Relaxed structures from a DFT study of an O vacancy near the interface of SiO2 on Si3N4

They can include metastable forms and reference structures, such as a clean host or a free molecule. Learned potentials proposed many of the starting structures, and made any amorphous part.

A periodic cell (H11N81O74Si97, charge +2), relaxed in r2SCAN:
263
Lattice="11.3 0 0 0 11.3 0 0.0291 0.0511 25.4063" pbc="T T T"
O 8.446 8.868 -0.002
O 6.313 10.148 0.124
Si 6.899 8.635 0.226
N 1.82 6.482 0.323
Si 3.229 9.742 0.29
O 10.562 10.598 0.283
O 8.994 5.936 0.364
N 10.741 7.881 0.424
Si 9.661 2.257 0.622
O 5.022 5.95 0.787
N 4.209 8.377 0.8
O 11.112 2.947 0.882
N 1.7 9.271 0.875
Si 1.193 2.031 0.992
Si 6.145 4.812 1.048
N 3.793 11.155 1.091
N 8.33 3.094 1.243
Si 3.503 3.845 1.303
Si 5.527 10.923 1.261
Si 10.032 6.629 1.386
N 6.283 1.047 1.597
O 2.577 2.557 1.657
N 5.113 3.527 1.71
N 9.296 0.872 1.794
N 6.652 7.98 1.834
Si 10.661 11.134 1.836
Si 1.555 6.141 1.939
Si 7.802 1.593 2.028
N 11.227 5.522 1.987
N 0.706 0.904 2.178
N 2.748 4.978 2.33
N 7.133 5.279 2.415
Si 5.045 8.415 2.356
Si 1.326 9.196 2.563
Si 5.545 2.17 2.704
Si 8.06 3.884 2.742
N 11.006 9.791 2.839
N 5.215 10.059 2.786
Si 7.422 6.915 2.92
N 9.17 7.09 2.921
H 10.287 9.08 2.925
Si 3.772 11.036 2.879
N 1.501 7.548 3.071
N 7.115 2.546 3.382
Si 11.003 4.63 3.43
H 3.669 6.866 3.449
N 2.405 10.187 3.505
N 4.33 1.277 3.626
N 0.895 3.44 3.734
N 9.496 3.88 3.708
N 4.441 7.473 3.685
Si 0.731 1.705 3.79
Si 2.407 4.25 3.835
H 9.706 1.658 3.917
N 10.487 1.296 4.439
Si 9.698 6.737 4.552
N 6.865 7.263 4.607
N 2.445 5.672 4.735
N 11.19 5.997 4.65
Si 1.372 6.924 4.711
N 1.966 1.145 4.893
N 3.443 3.52 4.996
Si 3.54 1.857 5.096
Si 1.906 10.717 5.081
H 7.411 2.413 5.19
Si 5.252 7.148 5.158
N 8.539 5.532 5.26
Si 9.057 3.921 5.407
N 0.343 10.392 5.665
Si 10.298 0.296 5.754
N 9.278 7.791 5.864
N 8.057 2.665 5.952
Si 3.308 4.969 5.967
N 4.874 5.646 6.048
Si 7.823 6.839 5.989
N 1.863 7.699 6.215
N 3.085 10.141 6.233
H 10.932 4.89 6.298
N 8.932 10.684 6.286
H 5.561 10.63 6.444
N 10.234 4.213 6.606
N 5.071 8.228 6.562
N 4.191 1.52 6.681
Si 3.35 8.526 6.792
Si 9.311 9.092 6.919
Si 4.291 11.122 6.98
N 10.761 0.859 7.278
N 2.272 5.165 7.375
N 7.013 6.544 7.444
Si 0.379 10.634 7.367
Si 7.459 2.472 7.55
Si 5.799 5.255 7.47
N 6.062 3.53 7.655
Si 1.822 6.795 7.743
N 7.707 9.158 7.761
Si 7.989 10.896 7.764
N 6.801 0.856 7.933
Si 6.349 8.125 7.909
N 10.768 9.301 7.967
Si 4.667 2.534 8.094
N 1.633 0.202 8.161
N 0.559 3.168 8.277
Si 10.226 3.804 8.256
N 3.178 7.689 8.331
Si 0.524 1.483 8.412
N 8.916 2.717 8.508
Si 1.96 4.072 8.646
N 4.217 10.831 8.705
N 3.249 3.07 8.879
N 4.895 5.534 8.873
N 0.585 6.956 8.943
N 8.881 11.181 9.209
Si 5.66 0.356 9.263
Si 0.242 8.609 9.323
Si 4.299 7.006 9.484
N 5.618 8.139 9.498
Si 2.602 10.966 9.454
Si 9.386 1.488 9.628
N 10.194 4.894 9.563
H 5.237 4.957 9.636
N 5.091 1.852 9.712
N 1.709 9.531 9.879
N 11.086 1.287 9.97
H 9.336 4.898 10.097
N 1.688 4.82 10.174
Si 0.234 5.75 10.213
N 6.467 10.633 10.317
Si 3.567 2.294 10.436
N 2.409 0.992 10.678
Si 8.047 11.173 10.714
N 10.909 8.687 10.912
Si 5.867 9.126 10.896
N 8.423 1.581 11.014
H 8.787 7.069 11.028
N 3.846 6.479 11.062
Si 0.643 0.863 11.401
Si 2.907 5.007 11.381
Si 1.188 9.2 11.497
N 3.671 3.474 11.716
N 11.147 6.257 11.837
Si 9.949 7.548 11.79
O 7.061 8.726 11.952
N 4.472 9.136 11.96
N 0.967 10.679 12.281
N 8.702 10.751 12.258
Si 3.765 7.604 12.378
N 2.03 7.991 12.419
Si 9.072 1.167 12.534
N 10.777 1.6 12.6
O 2.194 5.397 12.795
O 5.63 4.724 12.948
Si 1.124 6.604 12.962
Si 7.445 9.917 13.045
N 6.08 11.025 13.071
Si 4.546 3.529 13.268
N 9.582 8.142 13.347
Si 4.613 10.192 13.385
O 5.396 2.211 13.589
H 10.197 8.911 13.6
O 3.268 11.083 13.58
O 8.028 1.612 13.715
N 4.628 6.999 13.819
Si 1.692 10.747 13.834
Si 6.489 1.117 13.995
Si 5.995 5.913 13.993
O 7.428 6.725 13.982
Si 0.123 1.916 14.138
O 1.23 3.082 14.136
O 0.786 6.88 14.528
O 0.888 0.571 14.626
O 3.615 3.773 14.607
Si 8.398 7.917 14.577
O 1.469 9.411 14.673
N 7.566 9.427 14.688
N 4.862 9.463 14.96
O 10.28 2.268 15.198
Si 4.486 7.833 15.346
Si 2.254 3.309 15.393
O 6.149 5.065 15.381
O 6.357 0.504 15.505
Si 1.473 8.022 15.487
Si 6.284 10.161 15.688
O 2.982 7.608 15.864
O 9.123 7.783 16.001
O 2.446 1.88 16.179
O 1.522 4.376 16.423
O 5.509 7.21 16.472
Si 10.255 2.057 16.802
Si 6.297 5.774 16.845
O 10.511 5.826 16.832
O 0.755 8.292 16.893
O 8.764 1.606 17.137
O 0.103 1.026 17.247
Si 9.295 6.798 17.271
O 6.163 9.932 17.291
Si 1.708 0.956 17.352
Si 0.227 4.706 17.402
O 7.825 6.091 17.35
O 1.955 10.631 17.481
O 10.592 3.413 17.578
Si 1.155 9.335 18.091
O 4.668 3.043 18.166
Si 8 1.845 18.534
Si 5.878 4.122 18.456
O 4.44 0.348 18.606
O 7.281 3.29 18.58
Si 5.843 10.842 18.612
O 6.914 0.708 18.686
O 2.305 1.705 18.662
O 9.654 7.537 18.682
O 11.021 9.787 18.7
O 0.645 5.176 18.876
Si 3.894 1.839 18.969
O 2.024 8.503 19.198
Si 9.942 8.902 19.532
O 9.084 1.575 19.699
O 5.726 4.948 19.842
O 8.516 9.616 19.773
O 5.978 9.954 19.971
O 3.81 6.713 20.142
O 4.036 2.27 20.52
Si 0.767 5.045 20.482
Si 2.469 7.573 20.461
O 1.885 3.898 20.702
Si 4.866 5.761 20.934
O 1.311 6.518 20.935
Si 7.342 9.93 20.861
O 10.607 8.808 21.026
Si 8.975 1.061 21.229
O 10.687 4.599 21.271
Si 3.222 3.337 21.414
O 7.663 0.112 21.486
O 10.231 0.118 21.615
O 2.875 8.543 21.707
O 4.114 4.628 21.825
O 5.824 6.628 21.892
O 8.984 2.472 22.035
O 7.276 8.804 22.036
Si 10.824 10.008 22.119
Si 10.09 3.596 22.435
O 1.094 10.326 22.401
O 2.763 2.533 22.727
Si 6.833 7.454 22.832
O 0.039 2.709 22.948
Si 2.18 9.268 22.953
O 8.103 6.517 23.25
O 10.109 9.465 23.471
Si 1.482 2.96 23.59
O 9.396 4.371 23.699
O 1.503 4.644 23.692
O 1.289 8.18 23.78
O 3.706 6.569 23.979
O 3.227 9.868 24.059
Si 8.356 5.393 24.403
N 6.146 7.794 24.383
Si 2.57 5.524 24.541
H 9.555 1.804 24.667
O 1.582 1.918 24.844
O 6.945 4.783 24.996
Si 4.732 7.179 25.106
Si 9.983 9.281 25.057
O 3.388 4.266 25.168
Si 1.094 7.999 25.362

A periodic cell (H11N81O74Si97, charge -1, net moment 1 μB), relaxed in r2SCAN:
263
Lattice="11.3 0 0 0 11.3 0 0.0291 0.0511 25.4063" pbc="T T T"
O 6.313 10.151 0.127
Si 6.884 8.633 0.239
N 1.808 6.482 0.33
Si 3.228 9.745 0.306
O 10.533 10.599 0.291
O 8.997 5.944 0.353
N 10.733 7.875 0.421
Si 9.647 2.263 0.655
O 5.017 5.937 0.775
N 4.203 8.378 0.806
O 11.113 2.942 0.866
N 1.69 9.277 0.87
Si 1.187 2.021 1.002
Si 6.15 4.813 1.069
N 3.794 11.161 1.078
N 8.33 3.115 1.276
Si 3.499 3.843 1.306
Si 5.527 10.926 1.274
Si 10.022 6.628 1.408
N 6.29 1.054 1.596
O 2.581 2.546 1.636
N 5.11 3.526 1.703
N 9.283 0.877 1.794
N 6.643 7.972 1.825
Si 10.645 11.139 1.858
N 11.216 5.508 1.984
Si 1.54 6.137 1.954
Si 7.799 1.611 2.058
N 0.701 0.896 2.175
N 2.733 4.969 2.321
N 7.131 5.292 2.419
Si 5.047 8.426 2.375
Si 1.321 9.197 2.57
Si 5.539 2.17 2.71
Si 8.061 3.904 2.796
N 10.998 9.783 2.831
N 5.225 10.068 2.789
N 9.169 7.111 2.901
Si 3.773 11.032 2.877
Si 7.412 6.933 2.955
H 10.28 9.08 2.965
N 1.489 7.545 3.069
N 7.097 2.558 3.396
Si 11.002 4.613 3.444
H 3.636 6.908 3.48
N 2.402 10.188 3.494
N 4.326 1.278 3.611
N 0.903 3.422 3.718
N 9.516 3.841 3.727
N 4.428 7.496 3.691
Si 0.733 1.689 3.811
Si 2.407 4.244 3.841
H 9.749 1.843 4.106
N 10.496 1.255 4.441
Si 9.678 6.705 4.543
N 11.185 5.986 4.63
N 6.848 7.371 4.584
N 2.444 5.67 4.723
Si 1.364 6.916 4.728
N 1.984 1.134 4.882
N 3.456 3.522 4.979
Si 3.548 1.859 5.099
N 8.459 5.534 5.118
Si 1.919 10.706 5.096
H 7.443 2.428 5.222
Si 5.264 7.206 5.17
Si 9.058 3.997 5.458
N 0.358 10.388 5.666
Si 10.318 0.293 5.797
Si 7.808 6.828 5.932
N 9.291 7.757 5.855
N 8.11 2.672 5.961
Si 3.327 4.982 5.962
N 4.889 5.657 6.022
N 1.87 7.688 6.216
N 3.111 10.122 6.205
H 5.604 10.687 6.267
N 8.958 10.652 6.285
H 10.895 4.954 6.385
N 5.091 8.268 6.567
N 4.217 1.516 6.655
N 10.209 4.257 6.65
Si 3.376 8.512 6.81
Si 9.33 9.057 6.914
Si 4.356 11.102 6.904
N 10.773 0.821 7.331
N 2.289 5.145 7.363
Si 5.821 5.247 7.436
N 7.025 6.537 7.405
Si 0.392 10.61 7.382
Si 7.514 2.449 7.561
N 6.108 3.522 7.624
Si 1.839 6.769 7.747
N 7.729 9.135 7.764
Si 8.037 10.872 7.776
N 6.841 0.825 7.895
Si 6.352 8.12 7.88
N 10.795 9.254 7.953
Si 4.715 2.531 8.068
N 1.663 0.159 8.152
Si 10.293 3.733 8.245
N 0.629 3.106 8.255
N 3.188 7.654 8.324
Si 0.559 1.442 8.475
N 8.963 2.662 8.525
Si 1.986 4.024 8.626
N 4.293 10.771 8.611
N 3.318 3.079 8.871
N 4.928 5.515 8.853
N 0.592 6.928 8.941
Si 5.695 0.325 9.207
N 8.905 11.136 9.234
Si 0.274 8.589 9.322
Si 2.668 10.913 9.417
Si 4.309 6.979 9.46
N 5.626 8.112 9.488
N 10.236 4.823 9.569
H 5.267 4.929 9.607
Si 9.437 1.44 9.67
N 5.168 1.836 9.657
N 1.735 9.5 9.88
N 11.121 1.278 10.037
N 1.714 4.805 10.149
H 9.398 4.759 10.128
Si 0.249 5.711 10.194
N 6.455 10.611 10.316
Si 3.634 2.229 10.392
N 2.609 0.876 10.599
Si 8.038 11.148 10.706
N 10.908 8.686 10.901
Si 5.843 9.108 10.876
N 8.383 1.549 11.009
N 3.858 6.455 11.049
H 8.793 7.057 11.001
Si 2.915 4.975 11.349
Si 0.728 1.055 11.524
Si 1.172 9.252 11.487
N 3.683 3.442 11.69
N 11.145 6.233 11.821
Si 9.962 7.535 11.753
O 7.004 8.693 11.969
N 4.442 9.117 11.955
Si 3.731 7.584 12.349
N 0.937 10.713 12.289
N 8.626 10.734 12.283
N 2.013 7.999 12.428
Si 8.961 1.158 12.563
N 10.584 1.6 12.699
O 2.203 5.391 12.768
Si 1.12 6.594 12.928
O 5.615 4.665 12.977
Si 7.375 9.902 13.039
N 6.006 10.997 13.095
Si 4.481 3.499 13.256
N 9.566 8.118 13.323
Si 4.544 10.161 13.381
H 10.125 8.942 13.53
O 3.222 11.058 13.643
O 7.897 1.615 13.735
O 5.271 2.165 13.657
N 4.606 6.962 13.813
Si 1.622 10.771 13.829
Si 6.389 1.086 14.017
Si 5.966 5.883 13.983
O 7.409 6.683 13.985
Si 0.036 1.928 14.142
O 1.123 3.127 14.189
O 0.761 6.856 14.508
Si 8.376 7.899 14.539
O 3.548 3.783 14.604
O 0.844 0.601 14.66
O 1.38 9.433 14.695
N 7.527 9.395 14.685
N 4.813 9.427 14.968
O 10.255 2.308 15.28
Si 4.442 7.802 15.323
Si 2.191 3.32 15.389
O 6.126 5.052 15.394
Si 1.428 8.019 15.446
O 6.29 0.463 15.534
Si 6.236 10.116 15.672
O 2.934 7.596 15.841
O 9.088 7.75 15.982
O 2.407 1.898 16.202
O 1.496 4.38 16.471
O 5.437 7.184 16.495
Si 6.251 5.77 16.842
Si 10.245 2.057 16.854
O 10.443 5.78 16.854
O 0.732 8.256 16.887
O 8.749 1.603 17.181
Si 1.68 0.94 17.341
O 0.073 1.001 17.303
Si 9.247 6.787 17.261
O 6.146 9.897 17.295
Si 0.196 4.698 17.43
O 7.769 6.1 17.381
O 1.935 10.612 17.474
O 10.599 3.387 17.683
Si 1.135 9.308 18.065
O 4.644 3.023 18.174
Si 5.848 4.113 18.453
O 4.429 0.325 18.616
Si 7.971 1.832 18.56
O 7.245 3.275 18.611
Si 5.83 10.814 18.602
O 6.895 0.686 18.706
O 2.287 1.663 18.671
O 9.617 7.534 18.675
O 11.007 9.767 18.693
O 0.613 5.223 18.893
Si 3.871 1.813 18.968
O 1.998 8.489 19.197
Si 9.924 8.892 19.525
O 9.049 1.569 19.732
O 5.696 4.941 19.842
O 8.505 9.621 19.775
O 5.965 9.936 19.974
O 3.788 6.708 20.145
O 4.009 2.257 20.52
Si 0.747 5.051 20.49
Si 2.448 7.574 20.467
O 1.867 3.899 20.685
Si 4.845 5.757 20.937
Si 7.328 9.916 20.865
O 1.299 6.516 20.963
O 10.587 8.799 21.023
Si 8.958 1.046 21.256
O 10.669 4.592 21.276
Si 3.196 3.332 21.408
O 7.646 0.094 21.507
O 10.217 0.102 21.622
O 2.864 8.544 21.707
O 4.092 4.619 21.82
O 5.807 6.623 21.889
O 7.266 8.783 22.028
O 8.975 2.457 22.061
Si 10.815 9.99 22.128
O 1.087 10.311 22.39
Si 10.079 3.591 22.452
O 2.739 2.532 22.721
Si 6.813 7.443 22.847
O 0.037 2.71 22.946
Si 2.173 9.259 22.968
O 8.083 6.499 23.241
O 10.11 9.456 23.479
Si 1.474 2.964 23.61
O 9.386 4.377 23.697
O 1.496 4.647 23.69
O 1.281 8.172 23.784
O 3.695 6.569 23.984
O 3.22 9.865 24.059
Si 8.346 5.393 24.418
N 6.126 7.798 24.38
Si 2.559 5.527 24.559
H 9.523 1.834 24.69
O 1.573 1.91 24.843
O 6.939 4.778 24.998
Si 4.719 7.182 25.123
Si 9.973 9.276 25.075
O 3.374 4.259 25.163
Si 1.087 8.003 25.376
O 8.457 8.901 25.362

A periodic cell (H11N81O74Si97), relaxed in r2SCAN:
263
Lattice="11.3 0 0 0 11.3 0 0.0291 0.0511 25.4063" pbc="T T T"
O 6.309 10.161 0.132
Si 6.884 8.643 0.237
O 9.001 5.942 0.35
N 1.805 6.488 0.331
Si 3.226 9.751 0.308
O 10.537 10.607 0.29
N 10.73 7.884 0.42
Si 9.642 2.268 0.649
O 5.018 5.944 0.771
N 4.201 8.383 0.805
O 11.107 2.946 0.869
N 1.689 9.282 0.875
Si 1.186 2.03 0.999
Si 6.149 4.818 1.06
N 3.787 11.167 1.088
N 8.324 3.118 1.275
Si 3.497 3.851 1.309
Si 5.521 10.931 1.279
Si 10.019 6.635 1.402
N 6.283 1.058 1.605
O 2.575 2.557 1.644
N 5.107 3.532 1.706
N 9.279 0.882 1.791
N 6.64 7.98 1.824
Si 10.643 11.145 1.854
N 11.212 5.515 1.988
Si 1.536 6.142 1.953
Si 7.795 1.614 2.057
N 0.701 0.902 2.175
N 2.732 4.978 2.329
N 7.128 5.298 2.416
Si 5.043 8.431 2.37
Si 1.315 9.201 2.571
Si 5.534 2.177 2.713
Si 8.055 3.909 2.79
N 10.994 9.792 2.835
N 5.219 10.071 2.797
Si 7.406 6.938 2.948
N 9.163 7.119 2.899
H 10.276 9.084 2.949
Si 3.769 11.034 2.882
N 1.482 7.55 3.073
N 7.094 2.563 3.399
Si 10.994 4.619 3.444
H 3.628 6.908 3.466
N 2.397 10.189 3.506
N 4.32 1.283 3.625
N 0.895 3.429 3.724
N 9.507 3.847 3.729
N 4.416 7.497 3.685
Si 0.726 1.696 3.803
Si 2.399 4.249 3.842
H 9.74 1.849 4.075
N 10.483 1.266 4.428
Si 9.667 6.716 4.536
N 11.172 5.993 4.637
N 6.835 7.378 4.584
N 2.428 5.672 4.732
Si 1.351 6.921 4.725
N 1.968 1.139 4.893
N 3.443 3.525 4.99
Si 3.534 1.862 5.103
N 8.448 5.545 5.115
Si 1.903 10.712 5.094
H 7.42 2.45 5.207
Si 5.25 7.208 5.16
Si 9.041 4.007 5.451
N 0.337 10.393 5.667
Si 10.294 0.297 5.769
Si 7.793 6.834 5.927
N 9.276 7.767 5.856
N 8.075 2.694 5.96
Si 3.314 4.985 5.964
N 4.875 5.662 6.026
N 1.857 7.692 6.221
N 3.08 10.133 6.237
N 8.929 10.669 6.276
H 10.871 4.971 6.37
H 5.561 10.67 6.407
N 5.071 8.268 6.566
N 4.181 1.525 6.684
N 10.187 4.277 6.651
Si 3.359 8.514 6.808
Si 9.301 9.071 6.903
Si 4.292 11.12 6.966
N 10.748 0.841 7.303
N 2.282 5.157 7.377
Si 5.799 5.26 7.44
N 7.012 6.542 7.406
Si 0.367 10.624 7.375
Si 7.476 2.473 7.553
N 6.071 3.53 7.652
Si 1.829 6.782 7.75
N 7.702 9.15 7.756
Si 7.992 10.885 7.755
N 6.804 0.853 7.925
Si 6.334 8.123 7.868
N 10.768 9.277 7.961
Si 4.682 2.536 8.091
N 1.636 0.189 8.155
Si 10.26 3.777 8.247
N 0.594 3.14 8.28
N 3.171 7.673 8.338
Si 0.534 1.476 8.414
N 8.933 2.697 8.515
Si 1.964 4.048 8.637
N 4.225 10.826 8.696
N 3.274 3.074 8.889
N 4.908 5.528 8.86
N 0.585 6.94 8.955
Si 5.67 0.35 9.247
N 8.88 11.155 9.203
Si 0.242 8.596 9.318
Si 2.603 10.948 9.443
Si 4.3 6.998 9.462
N 5.621 8.13 9.484
Si 9.404 1.454 9.612
N 10.224 4.839 9.593
H 5.278 4.963 9.617
N 5.107 1.843 9.714
N 1.702 9.53 9.887
N 11.091 1.254 9.98
H 9.366 4.828 10.124
N 1.71 4.813 10.175
Si 0.246 5.723 10.214
N 6.464 10.628 10.322
Si 3.577 2.28 10.424
N 2.424 0.976 10.678
Si 8.053 11.158 10.694
N 10.905 8.674 10.913
Si 5.869 9.113 10.873
N 8.434 1.562 11.007
H 8.794 7.038 11.044
N 3.868 6.47 11.06
Si 0.654 0.846 11.383
Si 2.923 5.001 11.367
Si 1.183 9.195 11.487
N 3.683 3.462 11.719
N 11.159 6.234 11.849
Si 9.966 7.525 11.782
O 7.053 8.712 11.95
N 4.478 9.129 11.959
N 0.962 10.667 12.292
N 8.704 10.733 12.251
Si 3.766 7.596 12.363
N 2.035 7.989 12.426
Si 9.078 1.147 12.517
N 10.779 1.58 12.606
O 2.22 5.393 12.795
O 5.646 4.711 12.954
Si 1.139 6.593 12.953
Si 7.444 9.908 13.029
N 6.082 11.017 13.077
Si 4.552 3.518 13.254
N 9.596 8.125 13.346
Si 4.614 10.182 13.374
O 5.407 2.208 13.606
H 10.183 8.925 13.566
O 3.273 11.078 13.586
O 8.041 1.595 13.713
N 4.635 6.989 13.82
Si 1.695 10.738 13.825
Si 6.501 1.108 13.989
Si 5.997 5.909 13.988
O 7.437 6.712 13.993
Si 0.129 1.9 14.129
O 1.231 3.075 14.137
O 0.806 6.864 14.531
O 0.907 0.567 14.638
O 3.625 3.764 14.608
Si 8.407 7.917 14.564
O 1.479 9.413 14.691
N 7.576 9.422 14.679
N 4.861 9.461 14.96
O 10.298 2.266 15.203
Si 4.495 7.832 15.335
Si 2.261 3.307 15.382
O 6.152 5.062 15.385
O 6.37 0.5 15.506
Si 1.488 8.012 15.478
Si 6.289 10.154 15.667
O 2.995 7.603 15.874
O 9.118 7.782 16.003
O 2.452 1.885 16.189
O 1.528 4.374 16.42
O 5.512 7.21 16.478
Si 10.268 2.057 16.8
Si 6.299 5.778 16.839
O 10.507 5.819 16.831
O 0.769 8.277 16.892
O 8.772 1.617 17.136
O 0.107 1.021 17.26
Si 1.714 0.951 17.347
Si 9.295 6.796 17.267
O 6.176 9.931 17.28
Si 0.235 4.706 17.395
O 7.826 6.087 17.36
O 1.959 10.626 17.483
O 10.606 3.409 17.585
Si 1.161 9.324 18.083
O 4.672 3.044 18.174
Si 8.007 1.847 18.532
Si 5.881 4.128 18.455
O 4.452 0.349 18.602
O 7.282 3.291 18.586
Si 5.855 10.84 18.596
O 6.922 0.71 18.68
O 2.311 1.693 18.665
O 9.658 7.53 18.683
O 11.025 9.777 18.694
O 0.651 5.183 18.869
Si 3.898 1.835 18.971
O 2.027 8.504 19.202
Si 9.947 8.896 19.533
O 9.091 1.572 19.694
O 5.728 4.955 19.84
O 8.521 9.613 19.767
O 5.986 9.956 19.96
O 3.806 6.71 20.141
O 4.034 2.265 20.523
Si 0.769 5.045 20.475
Si 2.468 7.576 20.468
O 1.893 3.902 20.686
Si 4.868 5.765 20.936
O 1.308 6.519 20.932
Si 7.347 9.926 20.857
O 10.609 8.806 21.026
Si 8.985 1.058 21.226
O 10.688 4.595 21.255
Si 3.22 3.338 21.416
O 7.67 0.111 21.476
O 10.239 0.112 21.603
O 2.874 8.54 21.714
O 4.12 4.624 21.819
O 5.82 6.64 21.885
O 8.991 2.47 22.026
O 7.273 8.803 22.027
Si 10.83 10.003 22.128
Si 10.091 3.601 22.435
O 1.102 10.32 22.39
O 2.754 2.541 22.726
Si 6.822 7.461 22.847
O 0.045 2.72 22.938
Si 2.181 9.264 22.97
O 8.091 6.517 23.243
O 10.113 9.474 23.475
Si 1.481 2.973 23.605
O 9.386 4.386 23.676
O 1.502 4.657 23.683
O 1.282 8.18 23.785
O 3.695 6.577 23.983
O 3.224 9.871 24.064
Si 8.35 5.399 24.408
N 6.127 7.81 24.378
Si 2.559 5.536 24.558
H 9.521 1.843 24.683
O 1.575 1.923 24.843
O 6.943 4.785 24.992
Si 4.721 7.19 25.118
Si 9.973 9.286 25.07
O 3.369 4.267 25.167
Si 1.085 8.01 25.376
O 8.456 8.913 25.361
